Relaxed structures from a DFT study of an O vacancy near the interface of amorphous HfO2 on amorphous InGaZnO4

They can include metastable forms and reference structures, such as a clean host or a free molecule. Learned potentials proposed many of the starting structures, and made any amorphous part.

A reaction's end (Ga20H2Hf40In20O159Zn20, charge +2), relaxed in HSE06:
261
Lattice="11 0 0 0 11 0 0 0 26.3517" pbc="T T T"
O 7.927 1.088 0.034
O 6.081 8.418 0.114
In 1.734 9.317 0.268
O 4.392 5.72 0.439
O 5.213 0.082 0.465
Ga 0.858 4.325 0.71
O 3.457 8.284 0.661
In 9.604 2.105 0.929
O 10.387 5.593 0.867
Zn 5.244 2.024 1.006
O 0.207 7.964 1.132
O 7.689 9.807 1.505
Zn 6.977 7.467 1.59
O 7.198 5.408 1.68
In 4.862 9.568 1.82
In 1.899 1.032 1.922
In 9.713 9.524 1.883
O 0.75 10.292 1.862
O 0.746 2.818 1.968
O 1.848 5.357 1.969
Zn 7.288 0.603 2.072
O 3.654 2.149 2.2
Ga 9.011 5.499 2.218
In 3.644 6.605 2.197
O 8.784 7.442 2.302
O 6.614 2.411 2.382
Ga 0.665 6.758 2.473
O 9.246 3.658 2.632
O 9.265 0.87 2.676
O 5.361 7.744 2.774
O 3.218 10.44 2.815
Zn 2.968 3.783 2.89
Zn 6.206 4.211 2.912
O 2.002 7.822 3.107
O 5.868 10.835 3.398
O 4.515 4.897 3.466
O 10.469 5.918 3.624
Ga 1.651 9.611 3.571
Zn 4.254 0.929 3.705
In 0.112 3.837 3.783
Zn 8.167 2.453 3.853
O 10.3 9.277 3.934
O 1.227 0.596 4.097
O 7.658 5.974 4.532
In 9.106 7.586 4.512
In 10.198 0.356 4.596
O 2 4.005 4.572
In 5.791 7.167 4.736
Ga 6.843 10.361 4.854
O 6.791 3.259 5.05
O 3.686 6.838 4.957
O 7.277 8.629 4.988
O 8.18 0.647 5.244
O 10.212 2.632 5.187
O 3.753 1.683 5.4
O 2.067 9.426 5.426
In 3.636 4.836 5.534
Ga 7.257 4.808 5.896
In 2.026 0.604 6.077
Zn 5.442 2.145 6.062
Ga 3.005 8.02 6.135
O 5.986 0.066 6.346
O 5.637 5.606 6.313
O 9.91 7.489 6.458
O 10.958 10.728 6.492
O 4.744 8.468 6.746
Zn 0.378 8.784 6.734
Ga 10.638 3.036 6.932
Ga 7.737 0.962 7.082
O 0.066 4.747 7.433
O 8.321 4.89 7.408
O 1.811 7.433 7.385
Ga 4.869 10.139 7.48
O 0.996 1.9 7.59
O 3.292 4.501 7.555
Ga 9.762 6.075 7.566
O 6.47 2.226 7.714
Zn 5.544 6.956 7.728
O 3.131 10.713 7.708
O 9.193 2.163 7.764
Zn 1.743 5.606 8.053
O 8.439 10.596 8.101
In 10.386 0.377 8.418
O 7.167 7.274 8.72
O 0.577 9.535 8.835
In 7.8 3.448 8.915
Zn 2.067 2.216 9.117
O 5.724 10.389 9.071
Ga 4.213 4.524 9.225
Ga 2.359 9.978 9.245
O 4.495 6.422 9.269
O 10.212 6.661 9.326
In 7.543 9.186 9.265
Zn 5.503 1.383 9.432
O 3.941 2.678 9.536
O 6.102 4.483 9.991
Ga 10.872 8.322 10.039
O 3.617 8.89 10.012
O 2.359 5.415 10.083
O 2.175 0.447 10.283
O 7.149 1.987 10.296
O 10.066 0.908 10.382
In 6.301 6.587 10.55
Ga 3.14 7.132 10.537
O 8.97 3.96 10.642
O 9.254 8.997 10.605
Ga 9.579 5.684 10.754
O 1.355 2.706 10.912
O 1.357 7.914 11.062
O 6.481 8.757 11.111
Ga 4.912 9.845 11.074
O 5.056 0.671 11.314
In 8.309 0.721 11.356
Zn 0.633 0.685 11.511
Ga 1.707 4.366 11.53
In 3.392 1.827 11.552
Zn 6.703 3.383 11.68
O 8.154 6.396 11.67
O 10.981 5.168 11.861
O 4.535 6.743 11.884
O 3.484 3.917 12.084
In 9.779 3.296 12.53
In 8.522 8.465 12.51
O 0.283 10.03 12.545
O 4.228 9.437 12.768
O 7.909 2.235 12.915
Ga 4.379 5.235 12.894
Ga 1.048 8.41 12.908
O 8.026 10.549 12.988
O 10.748 1.643 13.213
O 6.106 4.544 13.161
O 2.645 1.071 13.338
O 2.075 6.737 13.348
O 10.4 7.516 13.341
Zn 5.509 8.262 13.452
O 1.242 3.954 13.581
Zn 7.663 5.806 13.684
Hf 0.337 5.777 13.918
O 7.225 7.668 13.868
Zn 10.244 10.768 13.91
Zn 3.281 10.367 14.11
O 9.524 4.725 14.179
Hf 1.414 2.151 14.454
Hf 7.36 0.937 14.595
O 4.119 5.484 14.739
O 1.845 8.888 14.688
O 5.606 2.263 15.093
Hf 2.95 7.202 15.215
O 4.695 8.196 15.303
O 8.927 10.886 15.344
Hf 5.589 4.233 15.41
O 0.635 0.314 15.498
O 7.333 5.097 15.573
O 8.386 2.326 15.719
O 6.04 10.828 15.703
O 1.23 6.041 15.754
O 2.833 2.661 15.868
H 9.651 6.636 15.95
H 8.9 6.664 15.907
O 0.074 2.76 15.978
O 3.287 10.744 16.038
Hf 9.107 4.125 16.191
Hf 4.479 1.261 16.542
Hf 9.977 1.111 16.55
Hf 1.343 9.782 16.686
Hf 5.833 9.024 16.76
O 7.549 8.125 16.922
O 2.477 7.908 17.125
O 10.79 8.229 17.142
O 5.38 4.295 17.358
O 10.836 4.603 17.433
Hf 1.694 3.349 17.489
Hf 0.82 6.589 17.73
O 10.467 10.622 17.838
O 8.288 4.677 17.909
O 5.122 7.412 17.924
O 5.796 1.473 18.038
O 9.355 2.115 18.212
Hf 9.038 8.788 18.18
O 3.402 2.257 18.258
Hf 6.71 6.098 18.256
O 2.224 10.306 18.344
O 5.11 9.927 18.496
O 2.124 5.099 18.566
O 7.993 10.475 18.587
O 0.946 2.09 18.74
Hf 3.571 8.531 19.041
Hf 5.155 3.202 19.172
O 8.11 7.201 19.207
Hf 9.885 3.917 19.268
O 10.623 6.054 19.381
Hf 9.632 0.57 19.611
O 1.65 7.662 19.557
Hf 2.523 0.857 19.716
Hf 6.302 0.276 19.767
O 5.814 5.261 19.755
O 10.005 8.776 19.992
O 6.796 2.481 20.149
O 4.516 1.276 20.365
O 8.616 4.807 20.482
Hf 1.442 5.724 20.502
O 0.437 0.176 20.594
O 2.966 9.918 20.596
O 9.656 2.316 20.707
O 4.24 7.591 20.658
O 4.105 3.832 20.805
O 0.441 4.043 20.757
O 8.134 0.204 20.934
Hf 9.281 6.716 20.932
Hf 0.729 9.14 21.084
O 2.233 1.976 21.42
O 5.994 9.939 21.422
Hf 7.569 3.521 21.703
Hf 4.697 5.706 21.657
O 0.226 7 21.757
Hf 0.337 2.244 21.898
O 7.923 7.844 21.866
O 2.591 5.947 22.07
Hf 4.121 2.33 22.343
O 6.55 5.186 22.295
Hf 4.176 9.222 22.268
Hf 7.887 9.788 22.392
O 10.136 9.531 22.548
O 2.081 8.702 22.582
O 4.048 0.217 22.838
O 6.18 2.426 22.847
O 8.991 5.649 22.824
O 5.106 7.383 23.071
O 8.758 2.876 23.208
O 4.179 4.276 23.231
O 0.587 0.822 23.445
O 0.427 3.398 23.525
Hf 1.548 7.003 23.519
Hf 7.27 6.725 23.561
O 8.538 0.101 23.988
O 7.25 8.776 24.102
O 3.26 2.095 24.294
Hf 9.696 4.43 24.331
Hf 10.409 10.407 24.386
O 3.986 9.26 24.481
O 6.138 0.325 24.57
Hf 7.337 2.004 24.555
O 0.112 6.021 24.601
O 2.974 6.356 24.727
Hf 4.14 0.233 24.878
O 5.906 5.87 24.889
O 0.648 8.619 24.899
Hf 1.208 2.051 25
Hf 3.993 4.367 25.201
O 8.517 6.362 25.222
Hf 4.61 7.435 25.332
O 8.193 3.657 25.5
O 5.546 3.084 25.747
Hf 7.295 10.038 25.787
O 10.827 0.769 25.916
O 10.713 3.312 25.919
Hf 10.166 7.27 25.87
O 9.319 9.237 25.871
O 2.242 3.69 25.991
O 2.399 0.365 26.118
Zn 6.821 4.805 26.244
